Relaxed structures from a DFT study of interstitial O near the interface of amorphous Al2O3 on amorphous InGa3Zn2O8

They can include metastable forms and reference structures, such as a clean host or a free molecule. Learned potentials proposed many of the starting structures, and made any amorphous part.

A periodic cell (Al104Ga60In20O317Zn40), relaxed in HSE06:
541
Lattice="11 11 0 -11 11 0 0 0 25.3497" pbc="T T T"
Ga -2.626 3.978 0.168
O 7.843 9.376 0.219
Al 0.565 11.937 0.163
In 2.507 3.894 0.299
O -3.142 9.364 0.256
Ga -2.623 15.045 0.283
O 0.315 20.966 0.254
In 2.515 14.919 0.42
O 0.102 10.213 0.511
O 5.6 7.127 0.645
O -5.375 7.174 0.689
Zn 7.394 11.304 0.656
Zn -7.436 11.733 0.679
Zn 3.648 11.709 0.702
Zn -3.476 11.31 0.757
Ga -1.392 9.191 0.914
Ga -5.464 16.168 0.948
Ga -1.421 20.153 0.923
Ga 3.533 7.255 0.958
Ga 5.533 16.231 0.953
Ga 3.46 18.35 0.977
O 3.68 5.38 1.137
O -2.025 5.537 1.111
O 1.582 7.695 1.098
O 3.681 16.483 1.121
O -5.224 14.157 1.183
O 5.784 14.202 1.185
O -2.023 16.572 1.212
In -0.002 17.26 1.221
O 1.533 18.765 1.177
In -0.029 6.294 1.395
O 0.256 1.145 1.609
O -2.059 2.92 1.563
Zn -0.127 3.033 1.556
Zn 1.469 9.576 1.692
O -7.727 10.17 1.743
O -8.046 13.345 1.661
O 3.078 13.344 1.688
O -2.104 13.938 1.665
O 3.283 10.149 1.76
Zn -0.176 14.05 1.831
Zn -9.553 9.693 1.878
O 0.486 12.258 2.004
O 8.957 10.597 2.117
O -2.066 10.648 2.212
O -4.791 11.346 2.208
O 6.226 11.38 2.207
O 0.77 4.55 2.305
O -1.103 18.886 2.339
O -1.164 7.883 2.351
O 0.773 15.615 2.368
Ga -4.996 13.092 2.621
Ga 5.98 13.13 2.625
Zn -2.716 6.46 2.743
O 3.952 7.791 2.718
O -7.062 7.858 2.738
O -5.034 5.529 2.792
O -5.012 16.508 2.777
Zn -2.643 17.512 2.817
O 7.221 8.049 3.047
Ga 10.275 11.49 3.042
O -3.777 8.027 3.122
Ga -0.672 11.42 3.157
Zn -2.37 3.705 3.252
Ga -5.402 7.305 3.331
Ga 5.62 7.286 3.329
Zn -2.495 14.767 3.324
Ga 2.743 13.038 3.435
Ga -8.189 13.081 3.438
Ga 3.833 9.948 3.47
Ga -7.142 9.952 3.454
In -3.723 10.037 3.495
In 7.267 10.048 3.464
O 0.39 9.867 3.581
O 0.368 20.957 3.553
O 0.896 6.774 3.806
O 7.254 13.47 3.917
O -6.371 13.591 3.859
O 4.613 13.58 3.877
Zn -6.259 15.617 3.903
Zn 4.732 15.598 3.903
Ga -0.315 8.163 3.981
O -3.776 13.438 3.973
O 0.95 17.832 3.951
Ga -0.276 19.192 3.971
Ga 1.251 4.858 4.064
O -8.134 11.425 4.13
Ga 1.259 15.914 4.112
O -1.023 1.88 4.247
Zn 2.764 7.177 4.209
O 2.881 11.413 4.194
O -2.334 5.274 4.278
Zn 2.816 18.204 4.298
O -5.594 9.806 4.417
O 5.404 9.777 4.391
O -1.02 12.825 4.367
O -2.359 16.314 4.353
O 1.736 3.004 4.563
O 1.74 14.027 4.572
O 3.073 5.27 4.653
O 3.093 16.275 4.693
O 2.947 8.927 4.981
O -8.057 8.991 5.003
O -2.441 10.676 5.021
O 8.571 10.71 4.959
O 5.165 7.235 5.15
Zn -9.412 10.418 5.104
Zn 1.583 10.355 5.099
O -5.901 7.258 5.151
Ga -2.707 12.532 5.245
Ga 8.277 12.552 5.189
Ga -5.527 13.494 5.558
Ga 5.432 13.488 5.57
O -5.123 15.301 5.622
O 5.877 15.291 5.623
O -0.979 19.099 5.635
O -0.967 8.055 5.662
Zn -0.322 2.949 5.842
O 0.502 4.744 5.799
O 0.5 15.749 5.839
Ga 4.592 8.854 5.949
Zn -0.326 13.956 5.867
Ga -6.414 8.893 5.969
O 6.614 12.208 6.12
In -3.218 5.002 6.185
O -4.373 12.209 6.167
In -3.231 16.023 6.258
Zn 4.772 5.894 6.419
Zn 4.778 16.892 6.416
O -2.263 2.886 6.473
In 2.415 3.894 6.516
O -2.283 13.912 6.518
In 2.414 14.893 6.529
Zn -0.275 6.363 6.599
Zn -0.28 17.394 6.581
In -1.917 9.584 6.734
In 9.089 9.625 6.707
O 0.603 10.322 6.715
O -6.971 13.475 6.734
O 0.589 21.348 6.7
O 4.017 13.473 6.762
O 4.509 10.447 6.977
O -6.479 10.472 7.01
O 7.08 9.212 7.248
O -3.932 9.193 7.271
Ga 6.273 10.846 7.349
O 0.934 2.516 7.439
Ga -4.707 10.842 7.391
O -1.847 5.745 7.455
O 1.289 7.092 7.504
O 0.939 13.509 7.457
O -1.836 16.8 7.489
O 1.287 18.115 7.503
O 3.592 5.119 7.731
O -4.716 6.036 7.656
Zn 1.509 11.649 7.749
O 3.601 16.12 7.745
O -4.716 17.034 7.663
O -6.804 8.072 7.779
O 4.211 8.053 7.76
Ga 0.843 8.791 7.802
Zn -9.502 11.65 7.775
Ga 0.841 19.813 7.79
O -2.149 11.285 8.096
O 8.871 11.307 8.072
Ga -6.568 12.944 8.44
O -0.9 8.902 8.511
Ga 4.428 12.935 8.463
In -2.978 13.232 8.485
In 8.024 13.233 8.461
O -0.903 19.93 8.502
Zn 2.852 6.728 8.7
Ga -7.151 9.802 8.677
Ga 3.851 9.785 8.655
O -4.894 12.179 8.726
O 6.108 12.169 8.697
Zn 2.849 17.736 8.695
In -4.847 7.837 8.793
In 6.168 7.847 8.782
O 2.043 9.507 8.946
O -8.971 9.551 8.934
O 3.134 11.745 8.886
O -7.866 11.772 8.898
Ga 5.425 15.851 8.937
O -3.901 4 9.05
Ga -5.56 15.855 8.954
O -3.883 15.016 9.064
Ga 0.351 2.768 9.217
Zn -2.248 5.146 9.224
Ga 0.359 13.754 9.234
Zn -2.208 16.133 9.239
O -1.375 3.233 9.519
O -1.365 14.228 9.533
O 5.45 9.701 9.638
O -6.521 14.325 9.644
O 0.256 0.902 9.702
O -5.548 9.704 9.655
O 0.253 11.889 9.716
O 4.477 14.316 9.66
O 1.601 3.971 9.841
Ga -1.402 10.942 9.791
Ga 9.607 10.941 9.769
O 1.602 14.972 9.847
Ga -1.52 7.932 9.944
Ga -1.511 18.939 9.926
O -6.144 6.31 9.976
O 4.856 6.319 9.969
O -3.234 7.322 9.981
O -3.23 18.352 9.986
O -0.952 6.249 10.356
Zn -9.077 11.075 10.38
Zn 1.921 11.051 10.368
O -0.947 17.261 10.377
O 2.1 6.929 10.639
Zn -4.71 11.245 10.574
Zn 6.295 11.238 10.556
O -2.784 12.005 10.578
O 8.22 11.997 10.56
O 2.106 17.936 10.641
Ga 3.077 3.368 10.827
Ga 3.073 14.364 10.838
O -1.215 9.486 11.018
O -1.195 20.493 11.006
In 0.725 5.431 11.164
In 0.733 16.432 11.172
O -8.03 9.82 11.362
O 2.971 9.813 11.363
O -8.549 12.781 11.546
O 2.449 12.77 11.538
In -1.865 2.578 11.659
Zn -3.155 6.304 11.75
In -1.857 13.576 11.675
Zn -3.135 17.31 11.745
Ga 4.46 6.368 11.773
Ga 4.446 17.363 11.777
Ga 2.21 8.283 11.916
Ga 2.211 19.29 11.919
O -0.034 3.548 11.981
O 3.578 4.672 12.045
O -0.02 14.539 11.987
O -5.662 12.024 12.084
O 5.339 12.014 12.07
O 3.56 15.671 12.056
O -2.786 4.444 12.159
O -2.772 15.448 12.159
O -4.914 6.894 12.43
O 6.101 6.894 12.425
Zn -7.301 11.16 12.543
Zn 3.698 11.153 12.537
O -0.678 1.109 12.847
Ga 1.104 1.565 12.843
Ga 1.102 12.551 12.836
Ga -1.136 9.091 12.87
O -0.68 12.091 12.851
Ga -1.126 20.098 12.853
O 3.517 7.464 12.983
O -2.488 7.828 12.976
O 0.643 8.319 13.01
O 3.504 18.46 12.995
O -2.474 18.835 12.971
O 0.648 19.32 13.014
O 0.617 5.645 13.282
O 0.625 16.64 13.289
Ga -4.788 12.849 13.431
Ga 6.204 12.845 13.42
Ga 6.771 8.232 13.548
O -8.996 11.093 13.54
O 2.001 11.083 13.534
Ga -4.244 8.223 13.562
O -2.947 13.099 13.627
O 8.046 13.101 13.624
Al 0.056 4.054 13.693
O -4.978 14.659 13.698
O 6.005 14.652 13.688
Al 0.077 15.043 13.701
Al -3.167 4.072 13.843
O -4.42 10.016 13.799
O 6.598 10.025 13.787
Zn -6.849 15.142 13.772
Al -3.149 15.075 13.844
Zn 4.134 15.13 13.783
O 1.304 2.878 14.082
O 1.316 13.856 14.082
Al 0.722 7.048 14.285
Al 0.729 18.046 14.288
O 9.736 10.027 14.434
O -1.264 10.009 14.458
O -1.442 4.027 14.614
Ga -1.528 11.928 14.598
Ga 9.47 11.946 14.591
O -1.427 15.005 14.607
O -3.484 5.583 14.807
Al -7.235 7.479 14.842
Al 3.777 7.488 14.828
O -3.454 16.593 14.804
O 4.254 5.702 15.024
O 4.232 16.687 15.038
O -5.205 7.591 15.108
O 5.823 7.604 15.1
O -7.594 9.286 15.103
O 3.426 9.296 15.077
O -5.455 12.346 15.131
O 5.546 12.341 15.126
Al -8.935 10.484 15.165
Al 2.059 10.463 15.154
O 2.126 6.769 15.252
O -0.639 7.261 15.345
Al -4.495 10.825 15.333
Al 6.521 10.831 15.321
O 2.117 17.758 15.277
O -0.628 18.284 15.35
O 3.342 3.432 15.5
O 3.329 14.41 15.514
Al -5.097 5.769 15.641
Al -5.073 16.783 15.628
Al -2.201 6.473 15.739
Al -2.188 17.492 15.751
O -0.424 1.908 15.894
Al 1.478 2.516 15.852
Al 2.599 5.119 15.882
O -2.904 11.366 15.914
O 8.106 11.368 15.92
O -0.413 12.884 15.898
Al 1.491 13.493 15.855
Al 2.585 16.1 15.901
Al -1.001 20.007 15.94
Al -1.006 8.972 15.97
O 0.739 9.624 16.021
O -8.654 11.979 16.045
O 0.723 20.677 16.03
O 0.899 4.28 16.141
O -2.7 8.192 16.088
O 2.338 11.946 16.051
O 0.891 15.255 16.131
O -2.678 19.22 16.09
Al -6.155 13.7 16.166
Al 4.832 13.676 16.176
Al -1.121 3.564 16.411
Al -1.085 14.553 16.4
O -5.213 9.78 16.531
O 5.804 9.794 16.524
O -5.108 15.119 16.483
O 5.866 15.103 16.492
Al -4.362 8.189 16.747
Al 6.657 8.207 16.738
Al -6.88 9.343 16.747
Al 4.139 9.353 16.717
O -1.949 5.171 16.945
O -1.909 16.168 16.931
O -2.831 2.861 16.956
O -6.89 7.631 17.013
O 4.122 7.641 16.979
O -2.802 13.857 16.958
O -4.252 6.348 17.188
O -4.212 17.364 17.17
Al -3.611 4.406 17.368
Al -3.58 15.403 17.354
Al -2.929 12.198 17.481
Al 8.066 12.205 17.487
O 2.725 5.316 17.618
O -8.034 10.216 17.622
O 2.972 10.173 17.622
O 2.72 16.277 17.643
Al 1.229 9.593 17.748
O 4.401 12.914 17.664
O -6.578 12.958 17.666
O 1.636 2.528 17.805
O 1.641 13.499 17.822
Al 1.222 20.642 17.758
Al -8.206 12.043 17.915
Al 2.774 11.994 17.927
O -0.736 9.074 18.035
Al 2.977 6.984 18.137
Al 2.944 17.96 18.145
O -0.711 20.134 18.079
O -0.615 3.452 18.24
Al 1.27 4.343 18.211
O 1.494 7.933 18.223
O -0.576 14.446 18.241
O 1.502 18.967 18.178
O -4.356 11.594 18.328
O 6.644 11.603 18.349
Al 1.262 15.31 18.256
O -4.064 8.506 18.475
O 6.96 8.518 18.466
O -1.525 11.782 18.474
O 9.472 11.824 18.486
Al 0.035 1.808 18.567
O 0.195 5.706 18.59
O -10.011 11.204 18.602
O 0.999 11.158 18.584
Al 0.037 12.767 18.565
O 0.249 16.746 18.583
Al -3.666 6.804 18.947
Al -0.15 7.406 18.944
Al -1.408 16.062 18.933
Al -3.622 17.818 18.922
Al -0.139 18.461 18.878
Al -1.45 5.042 18.99
O -1.878 17.873 19.043
O -3.404 4.753 19.096
O -1.918 6.85 19.113
O -3.344 15.77 19.069
Al -5.735 12.55 19.205
Al 5.223 12.511 19.206
Al -1.444 10.197 19.299
Al 9.588 10.261 19.339
Al -4.533 10.033 19.389
Al 6.495 10.035 19.39
O -6.203 9.333 19.622
O 4.843 9.331 19.624
O 3.614 6.804 19.75
O -7.492 11.946 19.655
O 3.505 11.885 19.669
O 3.509 17.781 19.786
O 1.997 4.244 19.99
O -4.989 6.397 20.07
O 6.123 6.409 20.1
O -4.837 13.86 20.126
O 6.032 13.873 20.136
O 1.899 15.184 20.067
O -2.931 10.079 20.207
O 8.09 10.091 20.213
O 0.585 1.902 20.278
O 0.54 12.788 20.294
Al 1.09 11.055 20.478
Al -9.89 11.159 20.48
Al -4.65 15.66 20.534
Al 6.175 15.665 20.517
O 0.347 7.412 20.646
Al -6.033 7.804 20.611
Al 5.067 7.807 20.607
O 2.241 9.672 20.57
O -8.774 9.756 20.585
O -5.211 11.429 20.608
O 5.795 11.415 20.634
O 0.283 18.623 20.598
Al 3.115 5.435 20.722
O -0.408 10.127 20.683
Al 3.899 10.424 20.688
Al -7.094 10.49 20.659
O -1.078 15.768 20.661
O -1.183 4.726 20.755
Al 2.963 16.439 20.779
O -0.449 21.356 20.779
Al 1.46 3.06 21.208
O 4.532 4.538 21.299
Al 1.274 14.012 21.261
O 4.391 15.548 21.375
Al 0.052 17.014 21.41
Al 0.227 5.777 21.507
Al 1.934 8.047 21.466
O -4.668 8.558 21.541
Al -4.287 12.755 21.487
Al 6.607 12.77 21.485
Al 1.838 19.173 21.502
O 6.396 8.596 21.564
O 2.024 6.203 21.868
O -7.332 8.163 21.88
O 3.772 8.202 21.852
Al -3.294 9.51 21.851
Al 7.732 9.586 21.874
O 8.302 13.271 21.949
O 1.802 17.212 21.855
O -3.76 4.837 22.013
O -2.597 13.284 22.016
O -3.579 15.806 22.021
Al -2.152 4.028 22.074
O -8.166 13.453 22.197
Al -1.853 15.095 22.17
O 0.624 4.058 22.349
O 1.075 11.173 22.307
O -9.867 11.392 22.282
O 2.656 13.42 22.284
O 0.208 14.712 22.449
Al -0.205 9.842 22.474
O -7.003 10.914 22.482
O 3.973 10.935 22.508
O -1.809 8.84 22.566
Al 4.146 14.331 22.65
Al -6.717 14.387 22.616
Al -0.246 21.194 22.579
O -1.787 20.115 22.737
O -3.852 11.055 22.789
O -5.25 13.428 22.828
O 5.663 13.424 22.831
O -1.039 17.142 22.754
O 7.184 11.082 22.854
O -0.78 6.049 22.972
O 0.976 8.536 23.012
Al -8.402 11.87 23.024
O 0.919 19.826 23.022
Al 2.488 11.773 23.072
O 5.233 6.323 23.257
Al -4.358 5.749 23.425
O -5.917 6.383 23.398
Al 4.4 7.799 23.416
Al -4.203 16.712 23.412
Al -6.693 7.906 23.471
Al -5.543 10.789 23.512
Al 5.442 10.769 23.521
Al -2.503 12.27 23.477
Al 8.499 12.319 23.465
Al -1.629 7.424 23.608
O -1.274 10.909 23.604
Al -1.63 18.527 23.558
O -1.698 3.855 23.856
Al 0.028 4.468 23.936
O 10.058 11.555 23.871
O -3.316 7.064 24.027
O -3.282 18.107 24.044
O -5.503 9.121 24.112
O 5.471 9.098 24.121
O -1.687 14.943 24.055
Al 0.08 15.034 24.144
O -0.765 12.152 24.196
O -6.852 14.503 24.373
O 4.092 14.465 24.409
O 3.073 7.69 24.544
Al 1.243 7.566 24.559
O -8.015 8.056 24.633
O -8.882 11.779 24.683
Al -5.216 13.552 24.749
O -4.316 4.581 24.812
O 2.171 11.676 24.765
O 7.581 12.931 24.837
Al 5.757 13.603 24.752
Al 1.149 19.418 24.771
O 1.017 5.668 24.874
O 5.241 11.827 24.922
O -5.881 11.851 24.873
O -3.451 12.826 24.861
O -4.276 15.589 24.851
O 0.616 3.064 25.025
O -0.651 7.808 25.031
Al 6.674 8.161 25.05
O 1.005 16.283 24.959
O -0.65 18.785 25.012
Al -4.317 8.179 25.053
Al 0.417 0.826 25.176
O 0.652 13.796 25.294
